Relaxed structures from a DFT study of the etch step (*O)2SiF2 + HCOOH(g) → (*O)SiF2(OCHO) + *OH (HCOOH breaking the Si-O back bond) on α-quartz SiO2(0001) with 9.7 geminal silanols per nm²

They can include metastable forms and reference structures, such as a clean host or a free molecule. Learned potentials proposed many of the starting structures, and made any amorphous part.

A slab (CF2H28O84Si35), relaxed in r2SCAN+rVV10 with the first 56 atoms held:
150
Lattice="12.8783 0 0 -6.4392 11.153 0 0 0 25" pbc="T T F"
O 4.898 0.035 6
H 0.004 0.703 6.009
O 0.299 1.628 6
H 8.283 2.296 6.009
O 8.578 3.221 6
H 3.683 3.89 6.009
O 3.978 4.815 6
H -0.916 5.483 6.009
O -0.621 6.408 6
H 7.363 7.076 6.009
O 7.658 8.001 6
H 2.764 8.669 6.009
O 3.058 9.595 6
H -1.836 10.263 6.009
H 6.634 0.006 6.192
H 2.035 1.599 6.192
H 10.314 3.192 6.192
H 5.714 4.786 6.192
H 1.115 6.379 6.192
H -3.484 7.972 6.192
H 4.794 9.565 6.192
O 7.541 0.274 6.441
O 2.942 1.867 6.441
O -1.658 3.46 6.441
O 6.621 5.053 6.441
O 2.022 6.647 6.441
O -2.578 8.24 6.441
O 5.701 9.833 6.441
Si 4.106 0.968 7.098
Si -0.493 2.562 7.098
Si 7.786 4.155 7.098
Si 3.187 5.748 7.098
Si -1.413 7.341 7.098
Si 6.866 8.935 7.098
Si 2.267 10.528 7.098
O 9.677 0.513 7.697
O 5.077 2.107 7.697
O 0.478 3.7 7.697
O 8.757 5.293 7.697
O 4.157 6.887 7.697
O -0.442 8.48 7.697
O -5.042 10.073 7.697
O -0.869 1.538 8.291
O 7.41 3.131 8.291
O 2.81 4.724 8.291
O -1.789 6.317 8.291
O 6.49 7.911 8.291
O 1.891 9.504 8.291
O -2.709 11.097 8.291
Si 10.744 0.739 8.89
Si 6.144 2.333 8.89
Si 1.545 3.926 8.89
Si -3.054 5.519 8.89
Si 5.225 7.113 8.89
Si 0.625 8.706 8.89
Si -3.974 10.299 8.89
O 6.636 0.913 9.472
O 2.031 2.517 9.504
O 10.296 4.103 9.495
O 5.694 5.689 9.48
O 1.083 7.288 9.5
O -3.491 8.887 9.494
O 4.8 10.47 9.46
O 10.056 1.567 10.089
O 5.464 3.157 10.099
O 0.854 4.769 10.091
O 9.151 6.371 10.098
O 4.533 7.942 10.087
O -0.064 9.538 10.09
O -4.654 11.135 10.093
Si 1.733 1.473 10.702
Si 10.009 3.059 10.697
Si 5.415 4.656 10.689
Si 0.819 6.257 10.717
Si -3.76 7.864 10.716
Si 4.481 9.444 10.665
Si -0.108 11.036 10.678
O 4.859 0.113 11.299
O 0.263 1.679 11.333
O 8.542 3.268 11.339
O 3.009 9.69 11.273
O 3.956 4.848 11.352
O -0.607 6.484 11.444
O 7.677 8.121 11.406
O 7.429 0.101 11.841
O -1.744 3.276 11.836
O 6.549 4.897 11.814
O 1.976 6.487 11.824
O -2.619 8.101 11.842
O 5.586 9.662 11.82
O 2.847 1.678 11.864
Si 2.327 10.581 12.438
Si 4.17 0.984 12.467
Si -0.444 2.573 12.481
Si 7.842 4.193 12.464
Si 3.265 5.781 12.478
Si 6.887 9.014 12.501
Si -1.344 7.41 12.553
O 9.801 0.552 12.941
O 5.219 2.056 13.042
O 0.629 3.668 12.985
O 8.921 5.279 12.975
O 4.348 6.85 12.996
O -5.021 10.201 13.036
O -0.316 8.502 13.141
O 3.758 0.03 13.718
O 1.964 9.66 13.709
O -0.858 1.687 13.763
O 7.399 3.347 13.762
O 2.807 4.924 13.772
O -1.859 6.56 13.833
O 6.478 8.142 13.791
Si 10.741 0.812 14.246
Si -3.983 10.413 14.232
Si 6.182 2.427 14.297
Si 1.546 4.046 14.263
Si -3.019 5.518 14.272
Si 5.265 7.199 14.291
Si 0.729 8.834 14.346
O -2.143 4.273 14.827
O 6.062 5.947 14.944
F -3.547 9.037 14.858
O 4.939 10.656 14.905
O 6.962 1.206 14.997
O 2.289 2.792 14.985
O 1.429 7.533 15.013
H 10.326 3.421 15.104
H 6.62 0.311 15.229
H -0.339 4.728 15.218
H 5.65 5.092 15.18
H 1.003 6.666 15.167
H 4.499 9.825 15.151
H 8.915 1.587 15.292
O 9.874 1.757 15.269
H 4.327 3.155 15.323
O 5.281 3.336 15.319
O 0.616 4.932 15.273
H 7.948 6.134 15.292
H 3.368 7.791 15.322
O 4.318 8.004 15.346
F 1.787 0.082 15.402
H 1.795 2.064 15.377
O 0.019 9.802 15.431
O 8.909 6.097 15.468
H -1.808 7.646 15.947
H -0.401 9.455 16.275
H -3.449 6.872 16.94
C -1.979 8.015 16.969
O -1.278 8.872 17.469
O -2.995 7.464 17.587

A slab (CF2H28O84Si35), relaxed in r2SCAN+rVV10 with the first 56 atoms held:
150
Lattice="12.8783 0 0 -6.4392 11.153 0 0 0 25" pbc="T T F"
O 4.898 0.035 6
H 0.004 0.703 6.009
O 0.299 1.628 6
H 8.283 2.296 6.009
O 8.578 3.221 6
H 3.683 3.89 6.009
O 3.978 4.815 6
H -0.916 5.483 6.009
O -0.621 6.408 6
H 7.363 7.076 6.009
O 7.658 8.001 6
H 2.764 8.669 6.009
O 3.058 9.595 6
H -1.836 10.263 6.009
H 6.634 0.006 6.192
H 2.035 1.599 6.192
H 10.314 3.192 6.192
H 5.714 4.786 6.192
H 1.115 6.379 6.192
H -3.484 7.972 6.192
H 4.794 9.565 6.192
O 7.541 0.274 6.441
O 2.942 1.867 6.441
O -1.658 3.46 6.441
O 6.621 5.053 6.441
O 2.022 6.647 6.441
O -2.578 8.24 6.441
O 5.701 9.833 6.441
Si 4.106 0.968 7.098
Si -0.493 2.562 7.098
Si 7.786 4.155 7.098
Si 3.187 5.748 7.098
Si -1.413 7.341 7.098
Si 6.866 8.935 7.098
Si 2.267 10.528 7.098
O 9.677 0.513 7.697
O 5.077 2.107 7.697
O 0.478 3.7 7.697
O 8.757 5.293 7.697
O 4.157 6.887 7.697
O -0.442 8.48 7.697
O -5.042 10.073 7.697
O -0.869 1.538 8.291
O 7.41 3.131 8.291
O 2.81 4.724 8.291
O -1.789 6.317 8.291
O 6.49 7.911 8.291
O 1.891 9.504 8.291
O -2.709 11.097 8.291
Si 10.744 0.739 8.89
Si 6.144 2.333 8.89
Si 1.545 3.926 8.89
Si -3.054 5.519 8.89
Si 5.225 7.113 8.89
Si 0.625 8.706 8.89
Si -3.974 10.299 8.89
O 6.64 0.911 9.462
O 2.03 2.515 9.501
O 10.295 4.103 9.496
O 5.697 5.693 9.49
O 1.081 7.289 9.505
O -3.488 8.888 9.494
O 4.798 10.47 9.461
O 10.057 1.568 10.09
O 5.468 3.157 10.1
O 0.853 4.769 10.09
O 9.151 6.371 10.098
O 4.527 7.943 10.084
O -0.062 9.54 10.089
O -4.657 11.134 10.092
Si 1.728 1.472 10.699
Si 10.01 3.06 10.698
Si 5.418 4.655 10.696
Si 0.819 6.255 10.721
Si -3.758 7.864 10.715
Si 4.475 9.444 10.664
Si -0.107 11.039 10.67
O 4.858 0.121 11.282
O 0.26 1.681 11.331
O 8.545 3.269 11.345
O 3.005 9.694 11.275
O 3.957 4.842 11.354
O 7.678 8.126 11.4
O -0.606 6.481 11.452
O 7.428 0.115 11.833
O -1.744 3.279 11.838
O 6.548 4.886 11.829
O 1.979 6.478 11.826
O -2.617 8.099 11.84
O 5.579 9.66 11.82
O 2.842 1.679 11.861
Si 2.324 10.594 12.433
Si 4.167 0.982 12.456
Si -0.443 2.576 12.48
Si 7.843 4.183 12.477
Si 3.265 5.771 12.484
Si 6.887 9.02 12.496
Si -1.343 7.412 12.558
O 9.802 0.562 12.936
O 5.211 2.058 13.035
O 0.629 3.671 12.986
O 8.916 5.27 12.997
O 4.351 6.839 12.998
O -5.031 10.217 13.024
O -0.31 8.513 13.127
O 3.768 0.017 13.7
O 1.951 9.69 13.713
O -0.857 1.692 13.765
O 7.404 3.317 13.768
O 2.815 4.903 13.774
O -1.852 6.566 13.843
O 6.484 8.141 13.784
Si 10.743 0.814 14.242
Si -3.96 10.371 14.204
Si 6.172 2.411 14.293
Si 1.553 4.026 14.266
Si -3.017 5.534 14.285
Si 5.273 7.197 14.286
Si 0.751 8.803 14.326
F -3.522 8.961 14.732
O -2.146 4.286 14.85
O 6.07 5.946 14.946
O 1.515 7.49 14.895
O 4.938 10.657 14.902
O 6.935 1.17 14.989
O 2.299 2.755 14.962
H 10.322 3.43 15.108
H 4.504 9.819 15.136
H -0.33 4.701 15.211
H 5.655 5.093 15.179
H 1.059 6.696 15.228
H 6.567 0.306 15.266
H 8.921 1.581 15.292
O 9.877 1.757 15.271
H 4.324 3.147 15.315
O 5.28 3.319 15.323
O 0.627 4.88 15.304
H 7.954 6.145 15.316
H 3.376 7.793 15.295
O 4.327 8.006 15.339
H 1.8 2.039 15.369
F -4.597 11.146 15.424
O 8.916 6.123 15.482
O 0.023 9.683 15.487
H -0.191 9.194 16.311
H -3.242 7.23 16.628
O -2.561 7.826 17.021
H -1.5 6.079 17.077
C -1.425 7.177 17.148
O -0.369 7.741 17.33

A slab (CF2H28O84Si35), relaxed in r2SCAN+rVV10 with the first 56 atoms held:
150
Lattice="12.8783 0 0 -6.4392 11.153 0 0 0 25" pbc="T T F"
O 4.898 0.035 6
H 0.004 0.703 6.009
O 0.299 1.628 6
H 8.283 2.296 6.009
O 8.578 3.221 6
H 3.683 3.89 6.009
O 3.978 4.815 6
H -0.916 5.483 6.009
O -0.621 6.408 6
H 7.363 7.076 6.009
O 7.658 8.001 6
H 2.764 8.669 6.009
O 3.058 9.595 6
H -1.836 10.263 6.009
H 6.634 0.006 6.192
H 2.035 1.599 6.192
H 10.314 3.192 6.192
H 5.714 4.786 6.192
H 1.115 6.379 6.192
H -3.484 7.972 6.192
H 4.794 9.565 6.192
O 7.541 0.274 6.441
O 2.942 1.867 6.441
O -1.658 3.46 6.441
O 6.621 5.053 6.441
O 2.022 6.647 6.441
O -2.578 8.24 6.441
O 5.701 9.833 6.441
Si 4.106 0.968 7.098
Si -0.493 2.562 7.098
Si 7.786 4.155 7.098
Si 3.187 5.748 7.098
Si -1.413 7.341 7.098
Si 6.866 8.935 7.098
Si 2.267 10.528 7.098
O 9.677 0.513 7.697
O 5.077 2.107 7.697
O 0.478 3.7 7.697
O 8.757 5.293 7.697
O 4.157 6.887 7.697
O -0.442 8.48 7.697
O -5.042 10.073 7.697
O -0.869 1.538 8.291
O 7.41 3.131 8.291
O 2.81 4.724 8.291
O -1.789 6.317 8.291
O 6.49 7.911 8.291
O 1.891 9.504 8.291
O -2.709 11.097 8.291
Si 10.744 0.739 8.89
Si 6.144 2.333 8.89
Si 1.545 3.926 8.89
Si -3.054 5.519 8.89
Si 5.225 7.113 8.89
Si 0.625 8.706 8.89
Si -3.974 10.299 8.89
O 6.642 0.913 9.468
O 2.03 2.515 9.501
O 10.296 4.104 9.494
O 5.699 5.692 9.482
O 1.092 7.291 9.502
O -3.495 8.884 9.49
O 4.789 10.468 9.466
O 10.051 1.57 10.087
O 5.476 3.16 10.104
O 0.854 4.767 10.088
O 9.143 6.369 10.095
O 4.53 7.941 10.088
O -0.062 9.541 10.089
O -4.651 11.133 10.095
Si 1.732 1.472 10.7
Si 10.008 3.062 10.698
Si 5.431 4.66 10.696
Si 0.82 6.255 10.713
Si -3.765 7.861 10.712
Si 4.471 9.441 10.67
Si -0.101 11.038 10.675
O 4.865 0.125 11.291
O 0.264 1.672 11.333
O 3.003 9.676 11.292
O 8.551 3.283 11.355
O 3.97 4.848 11.358
O -0.614 6.482 11.421
O 7.675 8.127 11.406
O 7.434 0.105 11.841
O -1.741 3.272 11.832
O 6.565 4.911 11.82
O 1.97 6.468 11.831
O -2.62 8.097 11.83
O 5.579 9.665 11.821
O 2.849 1.684 11.859
Si 4.175 0.994 12.457
Si -0.444 2.572 12.477
Si 7.859 4.216 12.484
Si 3.265 5.77 12.483
Si -1.344 7.405 12.537
Si 6.881 9.019 12.499
Si 2.324 10.581 12.451
O 9.81 0.543 12.949
O 5.217 2.068 13.041
O 0.63 3.672 12.97
O 8.936 5.294 13.007
O 4.331 6.854 13.005
O -5.035 10.219 13.033
O -0.309 8.512 13.091
O 3.769 0.031 13.704
O 1.946 9.683 13.737
O -0.851 1.691 13.767
O 7.399 3.358 13.77
O 2.817 4.895 13.772
O -1.816 6.56 13.827
O 6.469 8.15 13.79
Si -3.922 10.317 14.174
Si 10.747 0.818 14.253
Si 6.183 2.436 14.294
Si 1.541 4.033 14.254
Si -2.991 5.549 14.305
Si 5.255 7.208 14.294
Si 0.708 8.822 14.319
F -3.45 8.88 14.593
O -2.106 4.282 14.818
O 4.947 10.673 14.936
O 6.96 1.208 14.991
O 2.256 2.749 14.968
O 6.034 5.96 14.963
O 1.414 7.52 14.974
H 10.351 3.446 15.11
H 0.984 6.658 15.14
H 4.513 9.828 15.144
H 6.603 0.32 15.213
H -0.343 4.723 15.201
H 5.626 5.103 15.19
H 8.917 1.599 15.283
O 9.877 1.763 15.273
H 4.323 3.145 15.316
O 5.275 3.327 15.328
O 0.618 4.909 15.275
H 3.357 7.824 15.301
O 4.307 8.036 15.336
H 1.722 2.076 15.399
H 8.034 6.207 15.37
O -0.017 9.781 15.412
O 8.989 6.126 15.518
F -4.529 10.975 15.486
H -0.73 9.468 16.004
O -2.126 9.302 17.014
H -4.382 9.714 17.282
C -2.961 8.5 17.367
O -4.24 8.79 17.547
H -2.768 7.445 17.583

A slab (CF2H28O84Si35), relaxed in r2SCAN+rVV10 with the first 56 atoms held:
150
Lattice="12.8783 0 0 -6.4392 11.153 0 0 0 25" pbc="T T F"
O 4.898 0.035 6
H 0.004 0.703 6.009
O 0.299 1.628 6
H 8.283 2.296 6.009
O 8.578 3.221 6
H 3.683 3.89 6.009
O 3.978 4.815 6
H -0.916 5.483 6.009
O -0.621 6.408 6
H 7.363 7.076 6.009
O 7.658 8.001 6
H 2.764 8.669 6.009
O 3.058 9.595 6
H -1.836 10.263 6.009
H 6.634 0.006 6.192
H 2.035 1.599 6.192
H 10.314 3.192 6.192
H 5.714 4.786 6.192
H 1.115 6.379 6.192
H -3.484 7.972 6.192
H 4.794 9.565 6.192
O 7.541 0.274 6.441
O 2.942 1.867 6.441
O -1.658 3.46 6.441
O 6.621 5.053 6.441
O 2.022 6.647 6.441
O -2.578 8.24 6.441
O 5.701 9.833 6.441
Si 4.106 0.968 7.098
Si -0.493 2.562 7.098
Si 7.786 4.155 7.098
Si 3.187 5.748 7.098
Si -1.413 7.341 7.098
Si 6.866 8.935 7.098
Si 2.267 10.528 7.098
O 9.677 0.513 7.697
O 5.077 2.107 7.697
O 0.478 3.7 7.697
O 8.757 5.293 7.697
O 4.157 6.887 7.697
O -0.442 8.48 7.697
O -5.042 10.073 7.697
O -0.869 1.538 8.291
O 7.41 3.131 8.291
O 2.81 4.724 8.291
O -1.789 6.317 8.291
O 6.49 7.911 8.291
O 1.891 9.504 8.291
O -2.709 11.097 8.291
Si 10.744 0.739 8.89
Si 6.144 2.333 8.89
Si 1.545 3.926 8.89
Si -3.054 5.519 8.89
Si 5.225 7.113 8.89
Si 0.625 8.706 8.89
Si -3.974 10.299 8.89
O 6.634 0.914 9.478
O 2.034 2.52 9.51
O 10.291 4.101 9.495
O 5.696 5.69 9.477
O 1.087 7.289 9.499
O -3.497 8.884 9.492
O 4.806 10.47 9.456
O 10.05 1.566 10.088
O 5.472 3.161 10.102
O 0.847 4.769 10.085
O 9.145 6.369 10.095
O 4.533 7.942 10.087
O -0.06 9.539 10.09
O -4.65 11.136 10.094
Si 1.736 1.472 10.706
Si 10.004 3.059 10.699
Si 5.428 4.661 10.693
Si 0.81 6.256 10.711
Si -3.772 7.86 10.713
Si 4.483 9.446 10.66
Si -0.106 11.034 10.682
O 4.861 0.105 11.306
O 0.267 1.672 11.337
O 3.01 9.699 11.26
O 8.546 3.275 11.357
O 3.968 4.853 11.356
O -0.621 6.489 11.424
O 7.662 8.115 11.397
O -1.741 3.27 11.829
O 6.565 4.916 11.811
O 1.962 6.473 11.826
O -2.634 8.101 11.838
O 5.581 9.667 11.821
O 7.429 0.099 11.852
O 2.851 1.673 11.87
Si 2.335 10.579 12.435
Si 4.17 0.972 12.475
Si -0.444 2.574 12.477
Si 7.858 4.222 12.478
Si 3.26 5.781 12.475
Si -1.358 7.406 12.542
Si 6.88 9.009 12.498
O 9.804 0.547 12.952
O 0.63 3.674 12.968
O 8.945 5.292 12.991
O 4.321 6.871 12.992
O -5.018 10.191 13.029
O 5.225 2.036 13.055
O -0.326 8.518 13.099
O 3.758 0.018 13.728
O 1.979 9.641 13.698
O -0.851 1.69 13.766
O 7.382 3.378 13.769
O 2.814 4.915 13.771
O -1.832 6.57 13.833
O 6.462 8.143 13.789
Si 1.539 4.048 14.25
Si -3.959 10.343 14.217
Si 10.746 0.82 14.254
Si 6.179 2.446 14.302
Si -3 5.546 14.308
Si 5.24 7.211 14.289
Si 0.722 8.823 14.298
O -2.096 4.285 14.804
F -3.512 8.943 14.759
O 4.945 10.672 14.931
O 2.272 2.773 14.961
O 6.007 5.953 14.953
O 1.4 7.527 14.987
O 6.966 1.256 15.054
H 10.364 3.456 15.116
H 4.508 9.829 15.141
H 6.696 0.311 15.152
H -0.347 4.733 15.201
H 5.592 5.102 15.188
H 0.966 6.665 15.151
H 8.917 1.617 15.279
O 9.88 1.763 15.277
H 1.751 2.046 15.317
H 4.286 3.163 15.261
O 5.243 3.317 15.331
O 0.614 4.922 15.268
H 8.009 6.188 15.349
H 3.346 7.825 15.302
O 4.296 8.038 15.334
O 0.061 9.852 15.37
F -4.641 11.126 15.421
O 8.958 6.081 15.514
H -0.778 9.753 15.86
O -2.132 10.394 16.788
C 4.318 0.327 17.322
H 5.213 0.937 17.487
H 2.472 0.368 17.571
O 3.234 0.936 17.779

A slab (CF2H28O84Si35), relaxed in r2SCAN+rVV10 with the first 56 atoms held:
150
Lattice="12.8783 0 0 -6.4392 11.153 0 0 0 25" pbc="T T F"
O 4.898 0.035 6
H 0.004 0.703 6.009
O 0.299 1.628 6
H 8.283 2.296 6.009
O 8.578 3.222 6
H 3.683 3.89 6.009
O 3.978 4.815 6
H -0.916 5.483 6.009
O -0.621 6.408 6
H 7.363 7.076 6.009
O 7.658 8.001 6
H 2.764 8.669 6.009
O 3.058 9.595 6
H -1.836 10.263 6.009
H 6.634 0.006 6.192
H 2.035 1.599 6.192
H 10.314 3.192 6.192
H 5.714 4.786 6.192
H 1.115 6.379 6.192
H -3.484 7.972 6.192
H 4.794 9.565 6.192
O 7.541 0.274 6.441
O 2.942 1.867 6.441
O -1.658 3.46 6.441
O 6.621 5.054 6.441
O 2.022 6.647 6.441
O -2.578 8.24 6.441
O 5.701 9.833 6.441
Si 4.106 0.968 7.098
Si -0.493 2.562 7.098
Si 7.786 4.155 7.098
Si 3.186 5.748 7.098
Si -1.413 7.342 7.098
Si 6.866 8.935 7.098
Si 2.267 10.528 7.098
O 9.677 0.514 7.697
O 5.077 2.107 7.697
O 0.478 3.7 7.697
O 8.757 5.293 7.697
O 4.157 6.887 7.697
O -0.442 8.48 7.697
O -5.042 10.073 7.697
O -0.869 1.538 8.291
O 7.41 3.131 8.291
O 2.81 4.724 8.291
O -1.789 6.317 8.291
O 6.49 7.911 8.291
O 1.891 9.504 8.291
O -2.709 11.097 8.291
Si 10.744 0.739 8.89
Si 6.144 2.333 8.89
Si 1.545 3.926 8.89
Si -3.054 5.519 8.89
Si 5.224 7.113 8.89
Si 0.625 8.706 8.89
Si -3.974 10.299 8.89
O 6.647 0.913 9.46
O 2.034 2.521 9.524
O 10.286 4.106 9.505
O 5.683 5.687 9.48
O 1.067 7.279 9.489
O -3.476 8.881 9.46
O 4.806 10.485 9.5
O 10.042 1.574 10.081
O 5.462 3.158 10.095
O 0.829 4.753 10.077
O 9.143 6.383 10.091
O 4.558 7.953 10.098
O -0.058 9.539 10.088
O -4.642 11.129 10.106
Si 1.744 1.468 10.72
Si 9.999 3.059 10.704
Si 5.405 4.654 10.69
Si 0.779 6.239 10.691
Si -3.736 7.882 10.698
Si 4.511 9.447 10.704
Si -0.098 11.039 10.666
O 4.871 0.118 11.283
O 3.936 4.84 11.339
O 3.041 9.674 11.329
O 0.272 1.665 11.355
O 8.539 3.272 11.365
O -0.66 6.428 11.399
O 7.733 8.209 11.414
O 7.445 0.102 11.824
O -1.742 3.268 11.832
O 6.542 4.911 11.81
O 1.919 6.463 11.808
O -2.586 8.126 11.803
O 2.846 1.653 11.897
O 5.622 9.658 11.867
Si 4.207 1.002 12.462
Si -0.442 2.578 12.484
Si 7.843 4.228 12.472
Si 3.214 5.767 12.45
Si -1.337 7.398 12.505
Si 2.334 10.598 12.452
Si 6.881 8.941 12.567
O 9.804 0.577 12.944
O 5.271 2.132 12.924
O 0.625 3.676 12.989
O 8.932 5.314 12.955
O 4.251 6.87 12.967
O -0.239 8.468 13.005
O -5.118 10.008 13.448
O 6.451 7.895 13.703
O 3.845 0.104 13.765
O -0.863 1.717 13.783
O 7.385 3.419 13.795
O 2.785 4.941 13.768
O -1.852 6.623 13.826
O 1.936 9.726 13.754
H -1.943 10.623 14.093
Si 6.161 2.461 14.243
Si 10.732 0.846 14.254
Si 1.526 4.069 14.272
Si -3.047 5.621 14.275
Si 5.165 7.121 14.281
Si 0.695 8.838 14.279
O 6.957 1.219 14.913
O -2.207 4.364 14.867
O 4.946 10.688 14.904
O 2.292 2.848 15.014
O 5.856 5.853 14.996
O 1.385 7.586 15.03
Si -4.831 10.019 15.021
H 10.262 3.513 15.124
H 4.517 9.845 15.137
H 6.567 0.367 15.189
H 4.235 3.062 15.239
H -0.361 4.788 15.228
H 5.443 4.994 15.212
H 0.969 6.712 15.181
H 8.89 1.608 15.262
O 9.85 1.773 15.276
H 1.852 2.03 15.27
O 5.19 3.249 15.296
O 0.598 4.977 15.262
H 7.914 6.187 15.277
H 3.326 7.87 15.289
O 4.283 8.05 15.296
O -0.199 9.789 15.267
O 8.87 6.323 15.378
O -3.36 9.367 15.41
F 1.571 0.337 15.587
F 7.053 9.225 15.946
H -0.799 9.313 15.895
C -3.058 8.646 16.5
O -1.911 8.435 16.801
H -3.912 8.289 17.081
